Relaxed surfaces of KLa2InO5 (I4/mcm)

Miller indices refer to the conventional cell with roughly a = 7.0 Å, c = 11.9 Å. A slab's termination, or an adsorbate's site, needn't be the most stable one. Unless it was free, the lattice is the bulk crystal's, which may come from another functional.

A (111) slab (10 In, 10 K, 20 La and 50 O atoms), relaxed in r2SCAN:
90
Lattice="9.8503 0 0 -4.9252 13.0942 0 0 0 27.0487" pbc="T T F"
In -2.435 9.391 8.104
K 0.066 2.778 8.16
O 7.534 0.655 8.446
La 2.582 5.792 8.441
O -2.355 7.48 8.534
O -0.913 10.613 8.509
O 5.858 10.556 8.475
O 0.439 5.412 8.828
O 4.89 5.646 9.094
La 0.742 12.102 9.164
La 4.325 12.125 9.216
O 2.588 3.752 9.386
La 7.086 5.531 9.527
O 2.507 10.646 9.616
O 1.071 0.601 9.677
O 4.074 0.461 9.947
In 2.629 1.847 10.112
In 7.315 1.837 10.114
K 0.132 8.465 10.075
K 4.768 8.571 10.14
O -1.044 3.232 10.545
O 2.456 6.747 10.484
La -2.379 11.616 10.599
O 6.072 3.346 10.725
La 0.675 4.668 11.149
O 7.359 0.115 11.247
O 0.059 11.2 11.304
O 4.948 11.307 11.312
La 4.236 4.606 11.362
O -2.452 9.449 11.54
O -1.067 6.144 11.668
O 6.019 6.163 11.734
La 2.446 11.002 11.928
O 2.472 2.733 11.985
In -2.424 7.551 12.3
K 0.019 0.995 12.364
In 2.45 7.472 12.426
K 4.936 0.931 12.491
La 7.485 4.037 12.855
O 1.037 8.86 12.908
O 3.876 8.886 12.855
O -2.433 12.235 12.879
O 2.455 5.533 13.026
O 0 3.768 13.524
O 4.925 3.768 13.524
La -0.692 10.297 13.547
La 5.617 10.334 13.502
O 7.395 2.003 14.023
O 3.888 11.771 14.141
La 2.365 3.5 14.194
O -2.492 8.396 14.17
O 1.049 11.744 14.194
In 7.4 0.065 14.622
K 4.914 6.605 14.558
K -0.019 6.541 14.685
In -2.501 13.08 14.749
O 7.378 4.803 15.063
La 2.479 9.628 15.121
O 3.831 1.373 15.314
O 1.067 1.392 15.381
O -2.473 11.181 15.509
La 5.614 2.931 15.687
O -0.023 9.324 15.737
O 4.866 9.43 15.744
O 2.491 7.422 15.802
La -0.675 2.869 15.9
O 3.778 4.19 16.324
La -2.547 9.015 16.45
O 1.044 4.304 16.503
O 7.394 0.789 16.565
In 2.536 5.7 16.934
In 7.221 5.689 16.936
K 0.157 12.06 16.909
K 4.793 12.165 16.974
O 5.776 7.075 17.101
O -1.071 6.936 17.372
O 2.418 9.985 17.433
La 2.765 2.005 17.521
O 7.262 3.784 17.663
La 0.6 8.506 17.833
La 4.183 8.529 17.885
O 4.96 1.891 17.955
O -0.439 2.125 18.221
O 2.355 0.057 18.515
O 5.838 10.018 18.54
La 7.268 1.745 18.608
O 2.316 6.882 18.603
O -0.932 10.075 18.573
K -0.066 4.758 18.889
In -2.49 11.24 18.945

A (111) slab (10 In, 10 K, 20 La and 50 O atoms), relaxed in r2SCAN with the first 37 atoms held:
90
Lattice="9.8503 0 0 -4.9252 13.0942 0 0 0 28.5864" pbc="T T F"
O 2.463 2.73 11.962
K 0 0.958 12.383
K 4.925 0.958 12.383
In -2.463 7.505 12.383
In 2.463 7.505 12.383
O -2.463 12.28 12.805
La 7.388 4.023 12.897
O 1.057 8.879 12.941
O 3.868 8.879 12.941
O 2.463 5.602 13.128
O 0 3.768 13.524
O 4.925 3.768 13.524
La -0.678 10.315 13.524
La 5.603 10.315 13.524
O 7.388 1.935 13.921
O 1.057 11.751 14.107
O 3.868 11.751 14.107
La 2.463 3.513 14.152
O -2.463 8.351 14.243
In 2.463 0.032 14.665
In 7.388 0.032 14.665
K 0 6.579 14.665
K 4.925 6.579 14.665
O 7.388 4.806 15.087
O 1.057 1.406 15.223
O 3.868 1.406 15.223
La 2.463 9.644 15.178
O -2.463 11.223 15.409
La -0.678 2.842 15.806
La 5.603 2.842 15.806
O 0 9.389 15.806
O 4.925 9.389 15.806
O 2.463 7.555 16.203
O 1.057 4.278 16.389
O 3.868 4.278 16.389
La -2.463 9.134 16.434
O 7.388 0.878 16.525
In -2.463 9.265 7.942
O -2.463 7.338 8.03
O -0.946 10.408 8.505
O 5.871 10.408 8.505
O 7.388 0.405 8.914
K 0.554 7.698 9.061
K 4.372 7.698 9.061
La 0.603 11.946 9.092
La 4.322 11.946 9.092
O -0.279 5.209 9.234
O 5.204 5.209 9.234
La 7.388 5.613 9.508
O 2.463 10.616 9.578
O 1.007 0.366 9.808
O 3.918 0.366 9.808
In 7.388 2.107 9.919
In 2.463 1.632 10.28
O 2.463 6.617 10.541
La -2.463 11.452 10.571
O -1.026 2.995 10.965
O 5.951 2.995 10.965
La 0.629 4.735 11.243
La 4.296 4.735 11.243
O 0.197 11.358 11.295
O 4.728 11.358 11.295
O -2.463 9.478 11.739
O -1.074 6.143 11.848
O 5.999 6.143 11.848
La 2.463 10.745 11.886
In 7.388 5.632 16.968
K 0.016 12.361 17.006
K 4.91 12.361 17.006
In 2.463 5.508 17.356
O 2.463 10.159 17.476
O -1.093 7.058 17.616
O 6.019 7.058 17.616
La 2.463 2.188 17.741
O 7.388 3.719 17.655
La 0.774 8.546 17.895
La 4.151 8.546 17.895
O -0.242 1.906 18.1
O 5.167 1.906 18.1
O -2.463 12.949 18.468
La 7.388 1.69 18.632
O 2.463 7.11 18.793
O 2.463 3.976 18.931
O -1.021 9.733 19.001
O 5.946 9.733 19.001
In -2.463 11.149 19.192
K -0.096 4.454 19.319
K 5.021 4.454 19.319
La -2.463 7.588 19.634
O 7.388 5.692 20.254

A (112) slab (6 In, 6 K, 12 La and 30 O atoms), relaxed in r2SCAN with the first 20 atoms held:
54
Lattice="7.8139 0 0 0 9.8503 0 0 0 27.1109" pbc="T T F"
O 7.465 5.983 11.644
O 7.465 8.793 11.644
La 5.137 7.388 12.053
O 2.84 7.388 12.423
O 4.71 0 12.579
In 0.803 2.463 12.579
O 4.71 4.925 12.579
In 0.803 7.388 12.579
O 6.579 2.463 12.735
La 4.282 2.463 13.105
O 1.954 1.057 13.514
O 1.954 3.868 13.514
O 5.246 7.388 14.376
K 7.064 0 14.49
K 7.064 4.925 14.49
La 3.157 5.603 14.49
La 3.157 9.173 14.49
O 1.069 7.388 14.605
O 4.36 1.057 15.467
O 4.36 3.868 15.467
O 2.457 2.364 7.633
La 0.317 2.179 8.196
In 4 1.984 8.765
O 5.935 2.547 8.793
In 3.894 7.883 8.81
O 7.65 5.006 8.939
O 2.117 7.118 8.91
O 7.653 9.829 8.887
La 7.716 7.247 9.206
O 4.363 9.772 9.217
O 5.321 6.757 9.681
O 0.479 2.409 10.543
K 2.288 4.771 10.473
La 6.226 4.281 10.567
La 6.271 0.689 10.714
O 4.034 2.501 10.801
K 2.224 0.097 10.883
La 2.06 2.422 15.872
O 7.568 2.701 15.973
O 1.608 0.106 16.345
In 5.575 2.413 16.37
In 5.529 7.433 16.427
O 1.669 4.96 16.636
O 3.475 7.406 16.579
La 1.105 7.432 16.979
O 6.586 9.04 17.088
O 6.655 5.943 17.28
La 0.042 4.129 18.042
K 3.96 4.785 18.096
O 1.664 2.449 18.228
K 3.71 9.789 18.222
La 0.203 0.55 18.263
O 6.045 2.577 18.363
O 1.296 8.604 18.91

A (110) slab (12 In, 12 K, 24 La and 60 O atoms), relaxed in r2SCAN with the first 42 atoms held:
108
Lattice="9.8503 0 0 0 12.1326 0 0 0 30.4155" pbc="T T F"
O 7.388 1.55 12.745
O 2.463 4.517 12.745
O 2.463 7.616 12.745
O 7.388 10.583 12.745
La 2.463 0 13.125
La 7.388 6.066 13.125
O 0 0 13.803
O 4.925 0 13.803
K 0 3.033 13.803
K 4.925 3.033 13.803
O 0 6.066 13.803
O 4.925 6.066 13.803
K 0 9.099 13.803
K 4.925 9.099 13.803
La 7.388 0 14.48
La 2.463 6.066 14.48
O 2.463 1.55 14.86
O 7.388 4.517 14.86
O 7.388 7.616 14.86
O 2.463 10.583 14.86
La 0.678 0 16.265
La 4.248 0 16.265
O 5.983 1.55 16.265
O 8.793 1.55 16.265
In 2.463 3.033 16.265
In 7.388 3.033 16.265
O 1.057 4.517 16.265
O 3.868 4.517 16.265
La 5.603 6.066 16.265
La 9.173 6.066 16.265
O 1.057 7.616 16.265
O 3.868 7.616 16.265
In 2.463 9.099 16.265
In 7.388 9.099 16.265
O 5.983 10.583 16.265
O 8.793 10.583 16.265
O 2.463 1.55 17.67
O 7.388 4.517 17.67
O 7.388 7.616 17.67
O 2.463 10.583 17.67
La 7.388 0 18.05
La 2.463 6.066 18.05
La 7.388 0.126 8.38
La 2.463 5.94 8.38
K 0 9.099 8.786
K 4.925 9.099 8.786
O 5.016 0.078 8.852
O 9.759 0.078 8.852
O 0.091 5.989 8.852
O 4.834 5.989 8.852
O 7.388 8.36 8.984
O 2.463 9.838 8.984
K 0 3.033 9.121
K 4.925 3.033 9.121
La 7.388 6.315 9.437
La 2.463 11.884 9.437
O 7.388 1.975 9.627
O 2.463 4.091 9.627
O 2.463 7.217 10.14
O 7.388 10.982 10.14
In 2.463 9.075 11.132
In 7.388 9.124 11.132
O 1.039 1.561 11.373
O 3.886 1.561 11.373
In 2.463 3.004 11.376
In 7.388 3.062 11.376
O 5.964 4.506 11.373
O 8.812 4.506 11.373
O 5.989 7.618 11.434
O 8.787 7.618 11.434
O 1.064 10.581 11.434
O 3.861 10.581 11.434
La 0.632 6.101 11.462
La 4.294 6.101 11.462
La 5.557 12.098 11.462
La 9.219 12.098 11.462
K 0 3.033 18.692
K 4.925 3.033 18.692
O 0.113 6.097 18.709
O 4.812 6.097 18.709
O 5.038 12.102 18.709
O 9.738 12.102 18.709
K 0 9.099 18.758
K 4.925 9.099 18.758
La 2.463 0.106 19.492
La 7.388 5.96 19.492
O 7.388 1.583 19.671
O 2.463 4.484 19.671
O 2.463 7.485 20.352
O 7.388 10.713 20.352
O 1.032 1.69 20.89
O 3.893 1.69 20.89
O 5.958 4.377 20.89
O 8.818 4.377 20.89
La 5.557 0.19 21.049
La 9.218 0.19 21.049
La 0.632 5.876 21.049
La 4.293 5.876 21.049
O 5.87 7.614 21.035
O 8.906 7.614 21.035
O 0.945 10.585 21.035
O 3.981 10.585 21.035
In 7.388 8.883 21.161
In 2.463 9.316 21.161
In 7.388 2.984 21.296
In 2.463 3.082 21.296
O 7.388 1.22 22.337
O 2.463 4.846 22.337

A (213) slab (10 In, 10 K, 20 La and 50 O atoms), relaxed in r2SCAN with the first 32 atoms held:
90
Lattice="7.8139 0 0 3.1044 15.2622 0 0 0 27.3854" pbc="T T F"
O 1.954 9.368 11.458
O 4.71 13.346 11.522
La 2.032 0.6 11.629
O 4.36 2.063 11.585
O 8.882 5.687 11.632
O 7.549 0.507 11.988
La 3.157 7.443 11.969
In 5.512 0.468 12.139
K 7.064 8.099 12.139
O 9.768 12.088 12.162
O 1.605 2.852 12.756
O 4.36 8.878 13.349
In 5.512 5.236 13.373
K 7.064 12.867 13.373
O 3.475 5.197 13.523
La 3.157 13.523 13.542
O 2.142 0.018 13.879
O 6.664 3.642 13.926
La 1.178 5.105 13.882
O 1.605 7.62 13.989
La 9.846 10.136 14.097
O 4.36 11.599 14.053
O 8.882 15.223 14.1
La 7.867 1.717 14.437
O 7.549 10.043 14.456
K 3.96 2.373 14.606
O 6.664 6.362 14.63
In 5.512 10.004 14.606
O 9.419 12.388 15.223
O 1.256 3.152 15.817
K 3.96 7.141 15.84
In 5.512 14.772 15.84
O 7.434 14.647 8.026
O 6.506 1.32 8.688
In 0.602 1.539 8.716
K 2.4 9.052 8.738
O 7.32 4.823 8.84
K 9.874 13.735 8.82
La 4.297 1.393 8.898
La 6.287 9.648 8.952
O 8.077 11.357 9.008
La 5.314 5.896 9.11
O 7.646 7.842 9.118
O 4.694 11.376 9.066
O 4.767 15.137 9.11
O 4.477 3.856 9.192
La 6.216 13.297 9.324
In 8.687 6.106 9.541
O 2.902 6.365 9.62
O 1.939 2.524 9.792
O 4.719 8.623 10.185
In 8.554 10.985 10.946
K 7.019 3.353 10.982
O 7.356 14.591 11.014
La 3.093 4.032 11.08
La 4.276 10.992 11.316
O 5.261 5.761 11.434
O 6.58 10.651 11.377
La 7.933 7.873 15.856
O 3.462 14.819 16.096
La 8.939 14.549 16.242
O 2.094 9.532 16.351
La 6.633 4.279 16.475
O 6.64 13.153 16.473
O 6.215 1.892 16.609
O 5.831 9.356 16.581
O 4.361 4.697 16.742
O 8.558 5.724 16.729
La 8 11.184 16.893
In 2.34 4.459 17.135
K 3.835 11.773 17.054
O 3.498 0.506 17.304
O 9.17 12.904 18.14
K 0.973 1.604 18.231
In 2.315 8.79 18.342
O 8.078 8.809 18.28
O 2.896 6.797 18.437
La 4.832 2.079 18.474
O 6.218 3.98 18.811
O 2.89 3.48 18.899
O 6.627 11.575 18.873
La 5.815 9.316 19.012
La 6.598 13.736 18.951
O 3.66 10.009 19.154
La 4.488 5.513 19.386
In 10.235 14.072 19.39
K 8.178 6.158 19.451
O 4.368 14.311 19.47
O 5.511 0.029 19.586
O 5.827 7.141 19.8

A (213) slab (20 In, 20 K, 40 La and 100 O atoms), relaxed in r2SCAN with the first 58 atoms held:
180
Lattice="15.5747 0 0 -3.1149 15.3142 0 0 0 27.979" pbc="T T F"
O 0.444 0.36 11.988
La 6.366 6.047 11.969
O -1.113 8.017 11.988
La 4.808 13.704 11.969
In 0 2.349 12.139
K 7.787 2.349 12.139
In -1.557 10.006 12.139
K 6.23 10.006 12.139
O 12.235 0.494 12.162
O 10.678 8.152 12.162
O 1.557 6.653 12.756
O 0 14.31 12.756
O 8.012 5.154 13.349
O 6.454 12.811 13.349
In 4.672 3.299 13.373
K 12.46 3.299 13.373
In 3.115 10.956 13.373
K 10.902 10.956 13.373
O 4.228 5.288 13.523
La 12.324 7.259 13.542
O 2.671 12.945 13.523
La 10.766 14.916 13.542
O 3.339 1.853 13.926
O -1.113 5.562 13.879
La 3.679 7.52 13.882
O 1.782 9.51 13.926
O -2.671 13.219 13.879
La 2.122 15.177 13.882
O 6.23 7.603 13.989
O 4.672 15.26 13.989
La 10.338 0.029 14.097
O 15.13 1.987 14.1
O 10.678 5.696 14.053
La 8.78 7.686 14.097
O 13.573 9.644 14.1
O 9.12 13.353 14.053
La 1.693 0.29 14.437
La 0.136 7.948 14.437
O 9.789 2.261 14.456
O 8.232 9.918 14.456
O 6.006 2.395 14.63
K 1.557 4.25 14.606
In 9.345 4.25 14.606
O 4.448 10.052 14.63
K 0 11.907 14.606
In 7.787 11.907 14.606
O 12.46 0.896 15.223
O 10.902 8.553 15.223
K 6.23 5.2 15.84
In 14.017 5.2 15.84
O 1.782 7.055 15.817
K 4.672 12.857 15.84
In 12.46 12.857 15.84
O 0.224 14.712 15.817
La 7.651 1.502 16.01
O 13.573 7.189 15.991
La 6.094 9.159 16.01
O 12.015 14.846 15.991
O 12.789 11.188 7.909
K 12.061 8.688 8.021
O 0.795 1.536 8.37
O 14.492 5.24 8.353
O -0.834 8.875 8.408
In -0.191 7.058 8.543
K 7.791 7.068 8.696
K 6.201 14.637 8.738
In -1.603 15.062 8.715
O 4.586 1.49 8.921
O 3.148 9.113 8.857
O 9.722 9.67 8.927
La 7.615 11.061 8.946
La -0.843 11.159 8.941
La 9.16 3.396 8.957
La 0.858 3.673 9.035
O 7.609 1.761 9.085
O 11.356 2.159 9.056
O 10.551 5.335 9.094
O 6.235 9.269 9.094
La 3.709 11.311 9.127
O 8.959 13.016 9.116
La 5.318 3.627 9.161
O 3.023 4.077 9.197
O 1.487 11.64 9.172
La 11.155 11.946 9.304
O 12.456 13.854 9.263
In 6.132 0.361 9.544
La 12.588 4.298 9.516
In 4.667 8.014 9.538
O 3.682 13.753 9.526
K 13.837 0.405 9.609
O 5.242 6.042 9.565
O -0.357 13.885 9.717
O 1.102 6.251 9.861
O 7.836 4.712 10.146
O 6.201 12.327 10.116
O 14.38 3.22 10.692
In 10.914 1.448 10.941
In 9.42 9.08 10.865
O 12.763 11.024 10.851
K 1.557 9.004 10.955
K 3.19 1.302 11.132
La 3.016 5.5 11.126
La 1.401 13.075 11.104
O 10.197 3.338 11.313
O 8.613 10.921 11.268
O 5.126 3.68 11.417
O 12.507 5.582 11.439
La 9.947 5.668 11.384
O 8.139 7.494 11.371
O 3.547 11.346 11.41
La 8.47 13.251 11.407
O 6.527 15.206 11.378
O 5.809 0.036 11.63
O 1.367 3.79 11.605
O 4.267 7.656 11.624
O -0.169 11.403 11.593
La -2.159 13.394 11.611
O 10.822 13.354 11.618
La -0.497 5.781 11.701
La 14.514 1.768 16.278
O 8.209 7.513 16.349
O 12.65 3.759 16.374
O 0.08 9.509 16.361
La 13.062 9.469 16.368
O 11.072 11.46 16.386
O 6.635 15.207 16.355
O 1.51 1.967 16.54
O 5.878 0.055 16.608
La 4.071 1.881 16.595
O 8.892 3.869 16.562
O 4.375 7.657 16.601
La 2.432 9.612 16.572
O 7.356 11.517 16.569
O 3.82 4.211 16.666
O 2.29 11.942 16.711
K 10.828 6.247 16.847
La 11.001 2.049 16.853
La 9.501 9.788 16.875
In 3.103 6.101 17.038
K 9.345 13.859 17.024
O -1.861 11.839 17.128
In 1.482 13.784 17.114
O -0.362 4.329 17.287
O 6.181 2.837 17.833
O 4.701 10.536 17.863
O 12.915 1.298 18.118
O 11.26 8.979 18.262
O 8.775 1.507 18.414
K 0.181 7.144 18.37
In 7.885 7.188 18.435
In 6.235 14.849 18.441
La 1.429 3.251 18.463
O 7.22 9.111 18.453
O -1.553 9.01 18.716
La -0.253 10.917 18.675
O 10.994 3.472 18.782
La 8.7 3.922 18.818
O 9.415 11.223 18.807
O 3.467 2.214 18.885
La 13.159 3.876 18.944
O 2.661 5.39 18.923
O 6.408 5.788 18.894
O 1.943 9.848 18.863
La 7.193 11.552 18.852
O 4.667 13.594 18.885
La 4.857 4.153 19.022
La 11.746 11.704 19.038
La 3.288 11.802 19.033
O 9.431 6.059 19.058
O 1.18 13.194 19.052
O 7.754 13.75 19.122
K 4.701 8.227 19.241
K 6.227 0.481 19.283
In 12.506 7.801 19.264
In 14.208 0.491 19.436
O 15.1 2.309 19.626
O 13.223 6.013 19.608
O 11.737 13.988 19.571
K -1.159 14.175 19.958
O -1.886 11.675 20.07
